Relaxed point defects in CdHg5S4Te2 (C2)

Each is one defect in a periodic cell, named by the atoms that it adds and removes. Nearby atoms may have rearranged, and its site needn't be the most stable one. Unless it was free, the lattice is the bulk crystal's, which may come from another functional.

One interstitial Cd atom (Cd5Hg20S16Te8, charge +1, atomic moments summing to 0.6 μB), relaxed in r2SCAN+rVV10:
49
Lattice="2.7285 6.112 -8.1326 2.7285 -6.112 -8.1326 -10.8821 0 -8.1206" pbc="T T T"
Hg -6.719 0.28 -20.294
Te -4.718 -1.511 -19.585
Hg -2.572 0.156 -18.816
S -0.71 -1.519 -18.199
S -7.495 1.503 -18.209
S -7.507 -4.516 -18.136
Hg -5.404 2.814 -17.585
Hg -5.341 -3.301 -17.531
Hg 1.428 -0.35 -17.464
S -3.391 1.486 -16.816
Cd -8.13 -0.021 -16.262
S -6.167 -1.554 -15.771
S 0.62 1.521 -15.759
S -6.203 4.554 -15.813
Hg -4.155 -0.259 -15
S -2.047 -1.553 -14.404
S -8.792 -4.639 -14.335
Hg -6.949 -2.925 -13.786
Hg -6.958 3.243 -13.799
Hg -0.171 -0.022 -13.695
Cd -0.001 3.094 -13.654
Te -4.763 -4.515 -12.967
Te 2.106 -1.449 -13.037
Te -4.794 1.577 -13.017
Hg -2.691 -2.785 -12.262
Hg -2.841 3.343 -12.18
Hg -9.266 0.506 -12.062
Te -7.42 -1.504 -11.459
Te -0.709 -4.533 -11.343
Te -0.741 1.484 -11.327
Hg 1.512 -2.905 -10.783
Hg -5.277 0.166 -10.69
Hg 1.557 3.181 -10.709
S -3.413 -1.521 -10.131
Hg -1.336 -0.429 -9.212
S 0.811 -1.582 -8.695
S -6.06 1.486 -8.678
S 0.772 4.502 -8.692
Cd -4.179 -3.077 -8.299
Cd -4.096 3.007 -8.185
Cd 2.705 6.073 -8.182
S -2.096 1.52 -7.634
Hg 0.088 -3.292 -6.894
Hg -6.954 -0.212 -6.875
Hg -0.037 2.773 -6.88
S -4.763 -1.479 -6.256
S 2.076 1.531 -6.237
Hg -2.844 0.307 -5.549
Te -0.478 -1.333 -4.816

S in place of one Hg atom (Cd4Hg19S17Te8, charge +2), relaxed in r2SCAN+rVV10:
48
Lattice="2.7285 6.112 -8.1326 2.7285 -6.112 -8.1326 -10.8821 0 -8.1206" pbc="T T T"
Hg -6.653 0.112 -20.251
Te -4.65 -1.663 -19.482
Hg -2.431 -0.032 -18.982
Hg 1.598 -0.301 -17.696
Hg -6.015 3.151 -17.6
Hg -5.645 -3.163 -17.285
S -3.097 1.331 -16.697
Cd -8.176 -0.067 -16.182
Cd -1.175 3.04 -16.1
S 0.775 1.48 -15.856
S -6.217 -1.471 -15.559
S -6.107 4.674 -15.609
S -3.472 -0.085 -15.264
S -1.914 -1.165 -14.574
S 4.709 1.416 -14.28
S -2.028 4.524 -14.266
Hg -7.237 -2.89 -13.83
Hg -7.081 3.201 -13.806
Hg 0.246 0.356 -13.693
Te -4.81 1.38 -13.214
Te -4.894 -4.478 -13.025
Te 2.103 -1.559 -12.92
Hg -2.883 3.133 -12.267
Hg -9.407 0.272 -12.126
Hg -2.977 -3.088 -11.658
Te -0.628 -4.505 -11.516
Te -7.4 -1.547 -11.393
Te -0.751 1.518 -11.433
Hg -5.299 0.248 -10.701
Hg 1.425 3.14 -10.729
Hg 1.541 -2.914 -10.576
S 3.287 1.383 -10.096
S -3.292 4.536 -10.146
S 3.367 -4.639 -10.036
S -3.487 -1.432 -9.888
Hg -1.251 -0.293 -9.375
S -6.137 1.595 -8.73
S 0.786 4.475 -8.651
S 0.729 -1.577 -8.607
Cd -4.109 3.037 -8.285
Cd 2.699 6.072 -8.103
S -2.171 1.514 -7.646
Hg -6.653 -0.119 -6.869
Hg -0.139 2.776 -6.873
Hg -0.045 -3.271 -6.758
S 1.989 1.513 -6.19
Hg -2.866 0.093 -5.663
Te -0.66 -1.436 -4.79

S in place of one Hg atom (Cd4Hg19S17Te8, charge +1, atomic moments summing to 0.7 μB), loosely relaxed in r2SCAN+rVV10:
48
Lattice="2.7285 6.112 -8.1326 2.7285 -6.112 -8.1326 -10.8821 0 -8.1206" pbc="T T T"
Hg -6.656 0.162 -20.241
Te -4.683 -1.587 -19.41
Hg -2.41 0.022 -19.07
S -7.464 -4.661 -18.132
Hg 1.563 -0.284 -17.71
Hg -6.078 3.15 -17.49
Hg -5.672 -3.104 -17.204
S -3.006 1.288 -16.786
Cd 5.432 -0.039 -16.203
Cd -1.175 3.031 -16.128
S 0.793 1.491 -15.845
S -6.266 -1.424 -15.49
S -3.359 -0.283 -15.512
S -6.15 4.653 -15.507
S -1.758 -1.224 -14.698
S 4.694 1.448 -14.275
S -2.01 4.511 -14.273
Hg -7.263 -2.856 -13.755
Hg 0.24 0.383 -13.666
Hg -6.978 3.107 -13.607
Te -4.827 1.292 -13.246
Te -4.859 -4.45 -13.107
Te 2.109 -1.54 -12.911
Hg -3.026 3.125 -12.307
Hg -9.348 0.213 -12.111
Hg -2.992 -3.026 -11.696
Te -0.643 -4.48 -11.526
Te -0.804 1.542 -11.438
Te -7.384 -1.598 -11.283
Hg -5.354 0.389 -10.727
Hg 1.366 3.132 -10.716
Hg 1.591 -2.965 -10.588
S -3.301 4.545 -10.193
S 3.245 1.406 -10.076
S -3.539 -1.407 -9.904
Hg -1.268 -0.355 -9.44
S -6.15 1.63 -8.7
S 0.733 -1.594 -8.643
S 0.768 4.51 -8.646
Cd -4.043 2.997 -8.323
Cd 2.657 -0.039 -8.039
S -2.12 1.474 -7.664
Hg -6.644 -0.173 -6.925
Hg -0.126 2.782 -6.864
Hg -0.055 -3.225 -6.758
S 1.986 1.526 -6.147
Hg -2.873 0.1 -5.668
Te -0.669 -1.427 -4.761

S in place of one Cd atom (Cd3Hg20S17Te8, charge +2), loosely relaxed in r2SCAN+rVV10:
48
Lattice="2.7285 6.112 -8.1326 2.7285 -6.112 -8.1326 -10.8821 0 -8.1206" pbc="T T T"
Te -4.619 -1.534 -19.57
Hg -2.469 0.409 -18.942
S -0.788 -1.573 -18.258
S -7.664 -4.304 -17.644
Hg -5.155 -3.186 -17.359
Hg 1.369 -0.851 -17.356
Hg -5.356 2.427 -17.26
S -3.192 1.377 -16.759
Cd -1.413 -3.053 -16.275
S -8.158 -5.286 -15.995
S -6.198 4.499 -16.006
S 0.645 1.429 -15.869
S -6.093 -1.448 -15.725
Hg -3.944 -0.34 -14.843
S -8.722 1.533 -14.418
S -1.886 -1.591 -14.229
Hg -6.959 3.419 -13.896
Hg -0.135 0.336 -13.739
Hg -6.496 -2.638 -13.534
Te -4.675 -4.72 -13.276
Te 1.946 -1.627 -13.125
Te -4.811 1.622 -13.063
Hg -9.243 -0.169 -12.68
Hg -2.764 -2.943 -12.191
Hg -2.631 3.116 -12.165
Hg 3.906 -0.174 -11.911
Te -0.457 1.62 -11.344
Te -0.826 -4.757 -11.205
Te -7.449 -1.591 -11.221
Hg 1.014 -2.75 -10.816
Hg -5.358 0.327 -10.732
Hg 1.688 3.487 -10.45
S -3.539 -1.552 -10.171
S 3.392 1.523 -10.125
Hg -1.465 -0.306 -9.597
S 0.636 -1.469 -8.681
S -6.052 1.394 -8.553
S 0.82 4.578 -8.4
Cd -4.017 -3.049 -8.155
Cd 2.71 -0.046 -8.235
S -2.16 1.46 -7.709
Hg -6.767 -0.868 -7.049
Hg -0.031 2.522 -7
Hg -0.376 -3.086 -6.916
S 2.069 -4.163 -6.358
S -4.609 -1.576 -6.152
Hg -3.008 0.488 -5.588
Te -0.826 -1.391 -4.779

S in place of one Cd atom (Cd3Hg20S17Te8, charge +1, atomic moments summing to 0.7 μB), loosely relaxed in r2SCAN+rVV10:
48
Lattice="2.7285 6.112 -8.1326 2.7285 -6.112 -8.1326 -10.8821 0 -8.1206" pbc="T T T"
Te -4.628 -1.556 -19.587
Hg -2.493 0.323 -18.951
S -0.763 -1.566 -18.257
S -7.433 1.501 -18.258
S -7.632 -4.319 -17.687
Hg -5.217 -3.211 -17.388
Hg 1.399 -0.748 -17.405
Hg -5.322 2.484 -17.238
S -3.173 1.371 -16.779
Cd -1.395 -3.053 -16.284
S -8.11 -5.28 -15.981
S -6.202 4.477 -15.994
S 0.634 1.433 -15.836
S -6.086 -1.428 -15.741
Hg -3.96 -0.293 -14.85
S -1.912 -1.6 -14.247
Hg -6.981 3.363 -13.911
Hg -0.121 0.253 -13.738
Hg -6.568 -2.637 -13.573
Te -4.678 -4.681 -13.246
Te 1.964 -1.654 -13.092
Te -4.806 1.628 -13.039
Hg -9.289 -0.153 -12.647
Hg -2.755 -2.918 -12.183
Hg -2.651 3.17 -12.18
Hg 3.932 -0.15 -11.973
Te -0.502 1.619 -11.385
Te -0.809 -4.709 -11.213
Te -7.447 -1.577 -11.238
Hg 1.128 -2.765 -10.736
Hg -5.345 0.288 -10.713
Hg 1.682 3.38 -10.433
S -3.525 -1.558 -10.148
Hg -1.443 -0.278 -9.594
S 0.639 -1.443 -8.644
S -6.045 1.43 -8.576
S 0.811 4.545 -8.43
Cd 2.724 -0.031 -8.227
Cd -4.025 -3.059 -8.139
S -2.193 1.433 -7.686
Hg -0.067 2.563 -7.086
Hg -6.812 -0.736 -7.022
Hg -0.34 -3.115 -6.886
S 2.072 -4.144 -6.341
S 2.102 1.524 -6.291
S -4.652 -1.567 -6.162
Hg -2.993 0.402 -5.56
Te -0.837 -1.431 -4.751

Te in place of one Hg atom (Cd4Hg19S16Te9, charge +2), relaxed in r2SCAN+rVV10:
48
Lattice="2.7285 6.112 -8.1326 2.7285 -6.112 -8.1326 -10.8821 0 -8.1206" pbc="T T T"
Te -4.852 -1.406 -19.625
Hg -2.498 0.221 -18.773
S -7.43 -4.561 -18.263
S -0.705 -1.533 -18.224
S -7.551 1.428 -17.933
Hg 1.395 -0.214 -17.657
Hg -5.344 2.75 -17.53
Hg -5.422 -3.323 -17.37
S -3.341 1.455 -16.746
Cd -1.349 -3.047 -16.264
Cd -1.353 2.992 -16.265
Cd -8.212 -0.15 -16.028
S 0.642 1.462 -15.779
S -6.106 4.564 -15.796
S -6.129 -1.542 -15.661
Hg -4.093 -0.214 -14.851
S -1.99 -1.533 -14.304
Hg -6.975 3.215 -13.868
Hg -0.196 0.222 -13.754
Hg -6.918 -3.033 -13.737
Te -4.698 -4.558 -12.983
Te 2.155 -1.405 -12.896
Te -4.848 1.637 -12.906
Hg -2.69 -2.769 -12.161
Hg -9.51 0.194 -12.192
Te 4.093 0.51 -12.206
Hg -2.725 3.345 -12.231
Te -0.573 -4.48 -11.48
Te -7.481 -1.576 -11.451
Te -0.73 1.543 -11.406
Hg -5.312 0.077 -10.653
Hg 1.484 3.083 -10.667
Hg 1.554 -2.902 -10.513
S -3.433 -1.553 -10.041
Hg -1.368 -0.247 -9.362
S -6.058 1.544 -8.695
S 0.704 4.566 -8.733
S 0.681 -1.548 -8.594
S -2.096 1.55 -7.559
Hg 0.002 2.789 -7.016
Hg -0.078 -3.366 -6.854
Hg -6.792 -0.248 -6.877
S 2.126 -4.677 -6.479
S -4.72 -1.551 -6.223
S 2.013 1.554 -6.135
Hg -2.842 0.077 -5.601
Te -0.668 -1.565 -4.815
Cd 0.06 -0.153 -0.241

Te in place of one Hg atom (Cd4Hg19S16Te9, charge +1, atomic moments summing to 0.6 μB), relaxed in r2SCAN+rVV10:
48
Lattice="2.7285 6.112 -8.1326 2.7285 -6.112 -8.1326 -10.8821 0 -8.1206" pbc="T T T"
Te -6.526 0.852 -20.174
Te -4.942 -1.398 -19.553
Hg -2.561 0.06 -18.79
S -0.679 -1.569 -18.215
S -7.521 1.534 -17.849
Hg 1.417 -0.224 -17.618
Hg -5.511 -3.44 -17.327
Hg -5.3 2.817 -17.346
S -3.291 1.453 -16.774
Cd -1.319 3.005 -16.274
S 0.623 1.442 -15.753
S -6.087 -1.491 -15.733
S -6.112 4.655 -15.725
Hg -4.056 -0.15 -14.843
S -8.698 -4.616 -14.601
S -2.025 -1.57 -14.307
Hg -6.893 -2.896 -13.783
Hg -7.068 3.319 -13.825
Hg -0.069 0.003 -13.746
Te 2.244 -1.418 -13.041
Te -4.767 -4.54 -12.924
Te -4.933 1.649 -12.906
Hg -2.664 -2.859 -12.164
Hg -9.509 0.266 -12.184
Hg -2.745 3.245 -12.213
Te -0.545 -4.525 -11.468
Te -0.665 1.524 -11.492
Te -7.534 -1.578 -11.421
Hg 1.544 -2.728 -10.741
Hg -5.327 -0.008 -10.695
Hg 1.495 3.139 -10.688
S 3.342 -4.553 -10.142
S -3.404 -1.565 -10.067
Hg -1.335 -0.209 -9.427
S 0.678 -1.587 -8.658
S -6.071 1.527 -8.746
S 0.678 4.494 -8.7
Cd 2.713 5.952 -8.358
Cd -4.099 3.042 -8.136
Cd 2.644 -0.172 -7.954
S -2.167 1.457 -7.584
Hg -0.046 -3.427 -6.917
Hg -0.132 2.715 -6.892
Hg -6.741 -0.148 -6.825
S -4.758 -1.595 -6.21
S 2.019 1.541 -6.168
Hg -2.855 0.001 -5.573
Te -0.617 -1.577 -4.866

Te in place of one Cd atom (Cd3Hg20S16Te9, charge +2), relaxed in r2SCAN+rVV10:
48
Lattice="2.7285 6.112 -8.1326 2.7285 -6.112 -8.1326 -10.8821 0 -8.1206" pbc="T T T"
Te -4.706 -1.458 -19.579
Hg -2.49 0.131 -18.733
S -7.433 -4.545 -18.212
S -0.67 -1.582 -18.181
S -7.478 1.535 -18.159
Hg -5.294 2.699 -17.651
Hg 1.343 -0.188 -17.575
Hg -5.236 -3.228 -17.507
S -3.329 1.461 -16.745
Cd -1.363 3.019 -16.291
S -6.18 -1.562 -15.753
S -6.134 4.547 -15.761
S 0.612 1.488 -15.729
Hg -4.137 -0.306 -14.944
S -2.019 -1.551 -14.329
Hg -6.867 -2.877 -13.71
Hg -0.231 0.178 -13.718
Hg -6.978 3.151 -13.703
Te 1.997 -1.464 -12.982
Te -4.759 1.59 -13.002
Te -4.767 -4.549 -12.923
Hg -9.465 0.17 -12.276
Hg -2.702 -2.778 -12.191
Hg -2.697 3.309 -12.193
Hg 4.039 0.184 -12.115
Te -0.65 -4.562 -11.466
Te -7.425 -1.469 -11.401
Te -0.655 1.575 -11.384
Hg 1.432 -2.871 -10.672
Hg -5.202 0.177 -10.68
Hg 1.554 3.165 -10.69
S -3.405 -1.548 -10.065
Hg -1.295 -0.303 -9.422
S -6.034 1.477 -8.658
S 0.752 -1.564 -8.629
S 0.716 4.555 -8.637
Te -10.869 0.015 -8.136
Cd 2.728 -0.033 -8.139
Cd -4.064 3.016 -8.104
S -2.082 1.481 -7.642
Hg -0.164 -3.25 -6.861
Hg -6.781 -0.193 -6.801
Hg -0.114 2.723 -6.733
S 2.016 -4.541 -6.173
S -4.754 -1.577 -6.214
S 2.052 1.529 -6.232
Hg -2.937 0.14 -5.672
Te -0.724 -1.452 -4.82

Te in place of one Cd atom (Cd3Hg20S16Te9, charge +1, atomic moments summing to 0.7 μB), relaxed in r2SCAN+rVV10:
48
Lattice="2.7285 6.112 -8.1326 2.7285 -6.112 -8.1326 -10.8821 0 -8.1206" pbc="T T T"
Te -4.782 -1.385 -19.581
Hg -2.5 0.094 -18.801
S -7.32 -4.46 -18.32
S -0.671 -1.561 -18.17
S -7.505 1.566 -18.175
Hg -5.308 2.711 -17.63
Hg -5.2 -3.159 -17.491
Hg 1.371 -0.195 -17.473
S -3.319 1.451 -16.789
Cd -8.132 -0.047 -16.308
Cd -1.376 3.023 -16.292
S -6.162 -1.548 -15.711
S 0.597 1.521 -15.683
S -6.015 4.581 -15.742
Hg -4.108 -0.27 -14.94
S -2.02 -1.564 -14.316
S -2.027 4.5 -14.309
Hg -7.096 -2.923 -13.771
Hg -0.159 0.096 -13.711
Hg -7.032 3.248 -13.696
Te -4.808 1.629 -13.023
Te -4.838 -4.461 -12.924
Te 2.047 -1.498 -12.897
Hg -9.421 0.26 -12.347
Hg -2.715 -2.791 -12.169
Hg 4.036 0.393 -12.232
Hg -2.722 3.269 -12.144
Te -0.678 -4.566 -11.409
Te -7.441 -1.477 -11.427
Te -0.668 1.54 -11.406
Hg -5.214 0.144 -10.73
Hg 1.418 -2.89 -10.59
Hg 1.456 3.213 -10.604
S -3.396 -1.528 -10.047
Hg -1.263 -0.289 -9.386
S -6.011 1.492 -8.706
S 0.74 -1.572 -8.555
Te -10.667 -0.304 -8.639
S 0.558 4.439 -8.548
Cd -4.058 3.024 -8.107
S -2.148 1.425 -7.584
Hg -0.093 -3.346 -6.744
Hg -6.643 -0.051 -6.72
Hg -0.194 2.693 -6.693
S 2.021 -4.619 -6.255
S 2.067 1.566 -6.311
Hg -2.915 0.07 -5.574
Te -0.685 -1.467 -4.767

Hg in place of one S atom (Cd4Hg21S15Te8, charge +2), relaxed in r2SCAN+rVV10:
48
Lattice="2.7285 6.112 -8.1326 2.7285 -6.112 -8.1326 -10.8821 0 -8.1206" pbc="T T T"
Hg -6.09 1.505 -22.371
Hg -6.97 -0.106 -19.764
Te -4.629 -1.49 -19.61
Hg -2.473 0.191 -18.734
S -7.462 -4.497 -18.221
S -0.679 -1.553 -18.192
S -7.547 1.552 -18.016
Hg -5.262 -3.344 -17.609
Hg 1.446 -0.315 -17.609
Hg -5.336 2.702 -17.522
S -3.322 1.471 -16.751
Cd -1.388 3.05 -16.282
Cd -8.181 -0.083 -16.133
S -6.134 -1.57 -15.822
S 0.567 1.443 -15.814
S -6.13 4.548 -15.774
Hg -4.103 -0.28 -14.95
S -1.999 -1.552 -14.342
Hg -6.95 3.179 -13.809
Hg -0.253 0.228 -13.737
Hg -6.512 -2.589 -13.597
Te 1.998 -1.414 -13.066
Te -4.715 -4.582 -12.968
Te -4.78 1.569 -12.983
Hg -2.669 -2.778 -12.202
Hg -9.491 0.309 -12.194
Hg -2.756 3.358 -12.226
Te -0.655 -4.56 -11.427
Te -0.726 1.58 -11.412
Te -7.511 -1.477 -11.332
Hg 1.485 -2.906 -10.774
Hg -5.237 0.149 -10.664
Hg 1.443 3.138 -10.653
S -3.41 -1.558 -10.079
Hg -1.314 -0.283 -9.428
S 0.761 -1.588 -8.698
S -6.014 1.489 -8.65
S 0.735 4.548 -8.626
Cd -4.039 3.019 -8.122
S -2.07 1.474 -7.618
Hg -0.474 -3.026 -6.998
Hg -6.828 -0.257 -6.902
Hg -0.061 2.743 -6.825
S -4.741 -1.537 -6.212
S 2.053 1.53 -6.182
Hg -2.895 0.142 -5.621
Te -0.669 -1.464 -4.762
Cd 0.108 -0.23 -0.411

Hg in place of one S atom (Cd4Hg21S15Te8, charge -2), loosely relaxed in r2SCAN+rVV10:
48
Lattice="2.7285 6.112 -8.1326 2.7285 -6.112 -8.1326 -10.8821 0 -8.1206" pbc="T T T"
Hg -4.726 0.975 -22.229
Te -5.162 -1.272 -19.548
Hg -2.714 -0.151 -18.888
Hg -5.196 -3.405 -17.772
Hg 1.218 -0.093 -17.439
Hg -5.545 2.366 -17.386
S -3.305 1.432 -16.844
Cd -1.374 -3.079 -16.214
Cd -1.395 3.04 -16.209
Cd -8.19 -0.105 -16.126
S -6.09 -1.577 -15.76
S -6.199 4.461 -15.812
S 0.548 1.556 -15.628
Hg -4.033 -0.141 -14.919
S -2.175 4.564 -14.304
S -2.056 -1.616 -14.235
Hg -0.008 -0.108 -13.791
Hg -7.122 3.414 -13.662
Hg -6.487 -2.384 -13.472
Te 2.367 -1.31 -12.93
Te -4.955 1.586 -12.909
Te -4.566 -4.499 -12.776
Hg 3.84 1.668 -12.595
Hg -2.705 3.125 -12.208
Hg -2.4 -2.863 -11.913
Te -0.609 1.457 -11.5
Te -0.36 -4.621 -11.347
Te -7.656 -1.564 -11.201
Hg 1.409 3.422 -10.797
Hg -5.343 -0.038 -10.662
Hg 1.666 -2.618 -10.611
S -10.152 1.518 -10.15
S -3.439 4.484 -10.075
S -3.352 -1.494 -9.958
S 3.119 1.538 -9.866
Hg -1.198 -0.135 -9.289
S 0.543 4.467 -8.704
S -6.035 1.437 -8.629
S 0.707 -1.61 -8.51
Cd 2.599 5.979 -8.414
Hg 0.735 -4.314 -7.453
S -2.155 1.493 -7.5
Hg -7.034 -0.189 -6.797
Hg -0.127 2.79 -6.699
S 2.052 1.519 -6.143
Hg -2.842 -0.082 -5.533
Te -0.608 -1.74 -5.15
Hg 1.112 0.203 -4.161

Hg in place of one S atom (Cd4Hg21S15Te8, charge -4), relaxed in r2SCAN+rVV10:
48
Lattice="2.7285 6.112 -8.1326 2.7285 -6.112 -8.1326 -10.8821 0 -8.1206" pbc="T T T"
Hg -4.925 0.732 -22.017
Te -5.068 -1.322 -19.523
Hg -2.648 -0.025 -18.902
S -7.528 1.611 -18.044
Hg -5.363 2.822 -17.648
Hg -5.35 -3.146 -17.443
Hg 1.297 -0.246 -17.424
S -3.25 1.56 -16.891
Cd -1.364 -3.037 -16.19
Cd -8.051 0.004 -16.199
S -6.075 4.473 -15.742
S -6.03 -1.461 -15.596
S 0.526 1.471 -15.63
Hg -4.015 -0.101 -15.075
Hg -8.366 -2.629 -14.395
S -2.046 -1.566 -14.234
S -8.763 1.505 -14.227
Hg -0.008 -0.107 -13.704
Hg -6.984 3.323 -13.591
Te -4.95 -4.361 -12.904
Te -4.816 1.576 -12.903
Te 2.232 -1.532 -12.82
Hg 3.371 1.4 -12.769
Hg -2.702 3.262 -12.291
Hg -9.408 0.067 -12.115
Hg -2.778 -2.853 -12.042
Te -7.244 -1.648 -11.594
Te -0.592 1.608 -11.535
Te -0.664 -4.545 -11.316
Hg 1.597 3.36 -10.737
Hg 1.561 -2.9 -10.49
Hg -5.449 0.144 -10.518
S -10.088 1.473 -10.078
S -3.453 4.498 -10.088
S -3.377 -1.422 -9.98
Hg -1.23 -0.104 -9.451
S 0.615 4.383 -8.66
S 0.719 -1.389 -8.615
S -6.079 1.566 -8.536
Cd 2.704 5.907 -8.327
Cd -4.041 -3.04 -8.109
Hg 0.646 -4.447 -7.634
S -2.148 1.526 -7.557
Hg -0.063 2.69 -6.668
Hg -6.921 -0.157 -6.641
S -4.744 -1.455 -6.203
Hg -2.719 0.109 -5.455
Te -0.578 -1.593 -5.048

Hg in place of one S atom (Cd4Hg21S15Te8, charge +1, atomic moments summing to 0.6 μB), loosely relaxed in r2SCAN+rVV10:
48
Lattice="2.7285 6.112 -8.1326 2.7285 -6.112 -8.1326 -10.8821 0 -8.1206" pbc="T T T"
Te -4.943 -1.436 -19.543
Hg -2.628 -0.107 -18.789
S -7.455 -4.536 -18.285
Hg -5.275 -3.403 -17.587
Hg 1.428 -0.262 -17.64
Hg -5.423 2.619 -17.389
S -3.295 1.449 -16.841
Cd -1.393 3.032 -16.285
Cd -8.178 -0.166 -16.112
S -6.077 -1.567 -15.805
S 0.504 1.373 -15.761
S -6.113 4.573 -15.751
Hg -4.044 -0.173 -14.96
Hg -8.697 -4.486 -14.53
S -2.051 -1.621 -14.323
Hg -0.119 -0.067 -13.687
Hg -6.976 3.349 -13.705
Hg -6.473 -2.518 -13.577
Te 2.208 -1.409 -12.985
Te -4.88 1.563 -12.954
Te -4.787 -4.628 -12.901
Hg -9.378 0.427 -12.27
Hg -2.701 -2.898 -12.174
Hg -2.765 3.231 -12.243
Hg 4.02 0.703 -12.057
Te -0.586 -4.551 -11.453
Te -0.652 1.554 -11.488
Te -7.584 -1.544 -11.298
Hg 1.54 -2.839 -10.739
Hg -5.302 0.02 -10.677
Hg 1.426 3.2 -10.592
S -3.377 -1.577 -10.072
S -3.376 4.504 -10.075
S 3.246 1.563 -9.776
Hg -1.297 -0.209 -9.459
S 0.714 -1.618 -8.659
S -5.99 1.459 -8.673
S 0.699 4.589 -8.594
Cd -4.035 2.998 -8.12
S -2.09 1.436 -7.579
Hg -0.555 -3.052 -6.988
Hg -6.805 -0.209 -6.865
Hg -0.107 2.749 -6.792
S 2.096 1.589 -6.26
S -4.748 -1.571 -6.197
Hg -2.824 0.014 -5.573
Te -0.568 -1.492 -4.739
Cd 0.094 -0.177 -0.359

Hg in place of one S atom (Cd4Hg21S15Te8, charge -1, atomic moments summing to 0.6 μB), loosely relaxed in r2SCAN+rVV10:
48
Lattice="2.7285 6.112 -8.1326 2.7285 -6.112 -8.1326 -10.8821 0 -8.1206" pbc="T T T"
Hg -4.881 0.952 -21.887
Te -5.113 -1.347 -19.493
Hg -2.701 -0.116 -18.825
Hg -5.223 -3.457 -17.734
Hg 1.228 -0.105 -17.456
Hg -5.477 2.562 -17.484
S -3.329 1.474 -16.843
Cd -1.377 3.018 -16.236
S -6.084 -1.556 -15.843
S -6.226 4.545 -15.783
S 0.562 1.549 -15.633
Hg -4.05 -0.172 -14.957
S -2.056 -1.602 -14.269
S -8.777 1.522 -14.302
S -2.101 4.542 -14.306
Hg -0.143 0.039 -13.745
Hg -6.436 -2.352 -13.56
Hg -7.071 3.401 -13.625
Te -4.904 1.605 -12.953
Te 2.162 -1.436 -12.94
Te -4.6 -4.524 -12.842
Hg 3.395 1.256 -12.56
Hg -2.701 3.163 -12.191
Hg -2.455 -2.905 -12.042
Te -0.404 -4.643 -11.401
Te -0.62 1.518 -11.402
Te -7.558 -1.487 -11.267
Hg -5.206 0.043 -10.658
Hg 1.367 3.54 -10.722
Hg 1.6 -2.708 -10.572
S -10.171 1.515 -10.165
S -3.435 4.498 -10.073
S -3.333 -1.562 -10.016
S 3.174 1.643 -9.951
Hg -1.21 -0.245 -9.306
S -5.995 1.447 -8.642
S 0.582 4.55 -8.614
S 0.74 -1.601 -8.479
Cd 2.718 -0.056 -8.113
Cd -4.052 3.021 -8.079
S -2.109 1.473 -7.506
Hg 0.703 -4.257 -7.347
Hg -6.938 -0.247 -6.839
Hg -0.049 2.727 -6.772
Hg -2.791 -0.101 -5.561
Te -0.578 -1.793 -5.08
Hg 1.169 0.177 -4.191
Cd -0.096 -0.02 -0.184

Hg in place of one S atom (Cd4Hg21S15Te8, charge -3, atomic moments summing to 0.7 μB), relaxed in r2SCAN+rVV10:
48
Lattice="2.7285 6.112 -8.1326 2.7285 -6.112 -8.1326 -10.8821 0 -8.1206" pbc="T T T"
Hg -4.85 0.54 -22.056
Te -5.052 -1.338 -19.479
Hg -2.624 -0.031 -18.894
Hg -5.305 -3.305 -17.531
Hg -5.344 2.664 -17.549
Hg 1.283 -0.125 -17.412
S -3.289 1.41 -16.794
Cd -1.373 -3.032 -16.21
Cd -1.381 3.007 -16.213
S -6.078 4.444 -15.77
S -6.23 -1.57 -15.695
S 0.588 1.554 -15.607
Hg -4.22 -0.25 -14.938
S -2.104 -1.575 -14.252
S -8.795 1.539 -14.272
Hg -8.041 -2.688 -14.033
Hg -0.109 -0.056 -13.777
Hg -7.018 3.34 -13.603
Te -4.915 -4.346 -12.87
Te 2.26 -1.328 -12.899
Te -4.821 1.61 -12.909
Hg 3.567 1.524 -12.747
Hg -2.645 3.262 -12.243
Hg -2.689 -2.904 -12.028
Te -0.623 1.518 -11.481
Te -0.543 -4.524 -11.35
Te -7.391 -1.54 -11.398
Hg 1.509 3.364 -10.815
Hg 1.6 -2.715 -10.591
Hg -5.297 0.13 -10.583
S -10.145 1.523 -10.162
S -3.414 4.521 -10.079
S -3.376 -1.492 -9.952
S 3.314 1.628 -9.983
Hg -1.263 -0.142 -9.324
S 0.613 4.456 -8.736
S 0.716 -1.474 -8.551
S -6.045 1.503 -8.557
Cd 2.72 5.922 -8.429
Cd 2.723 0.045 -8.141
Hg 0.804 -4.319 -7.615
S -2.118 1.584 -7.524
Hg -0.041 2.843 -6.71
Hg -6.954 -0.155 -6.633
S -4.786 -1.479 -6.197
Hg -2.76 0.08 -5.505
Te -0.614 -1.637 -5.137
Hg 1.323 0.112 -4.097

Hg in place of one Te atom (Cd4Hg21S16Te7, charge +2), relaxed in r2SCAN+rVV10:
48
Lattice="2.7285 6.112 -8.1326 2.7285 -6.112 -8.1326 -10.8821 0 -8.1206" pbc="T T T"
Te -4.752 -1.42 -19.655
Hg -2.641 -0.174 -18.393
S -7.464 -4.593 -18.233
Hg -5.38 -3.288 -17.648
Hg -5.423 2.752 -17.578
Hg 1.483 -0.25 -17.471
S -3.339 1.553 -16.754
Cd -1.31 3.024 -16.233
S -6.127 -1.58 -15.772
S -6.206 4.568 -15.756
S 0.634 1.482 -15.721
Hg -4.18 -0.22 -14.9
S -2.058 -1.554 -14.372
Hg -7.222 -2.706 -13.843
Hg -6.97 3.135 -13.774
Hg -0.14 0.119 -13.718
Te 2.053 -1.496 -12.982
Hg -4.775 -4.582 -12.935
Te -4.76 1.62 -12.939
Hg -9.506 0.239 -12.215
Hg 4.013 0.336 -12.202
Hg -2.65 3.318 -12.228
Hg -2.44 -2.534 -12.112
Te -0.712 -4.576 -11.44
Te -7.413 -1.516 -11.413
Te -0.653 1.558 -11.42
Hg 1.524 -2.936 -10.69
Hg -5.255 0.172 -10.653
Hg 1.509 3.215 -10.642
S 3.358 1.513 -10.051
S -3.331 4.535 -10.055
S -3.425 -1.531 -10.04
Hg -1.248 -0.282 -9.402
S 0.751 -1.616 -8.659
S -6.097 1.537 -8.63
S 0.772 4.562 -8.627
Cd 2.721 -0.074 -8.158
Cd -4.036 2.98 -8.123
S -2.048 1.493 -7.644
Hg -6.767 -0.478 -7.194
Hg -0.084 -3.306 -6.826
Hg -0.025 2.783 -6.844
S 2.073 -4.59 -6.212
S -4.728 -1.482 -6.204
S 2.072 1.478 -6.229
Hg -2.814 0.189 -5.633
Te -0.694 -1.484 -4.822
Cd -0.003 0.021 -0.047
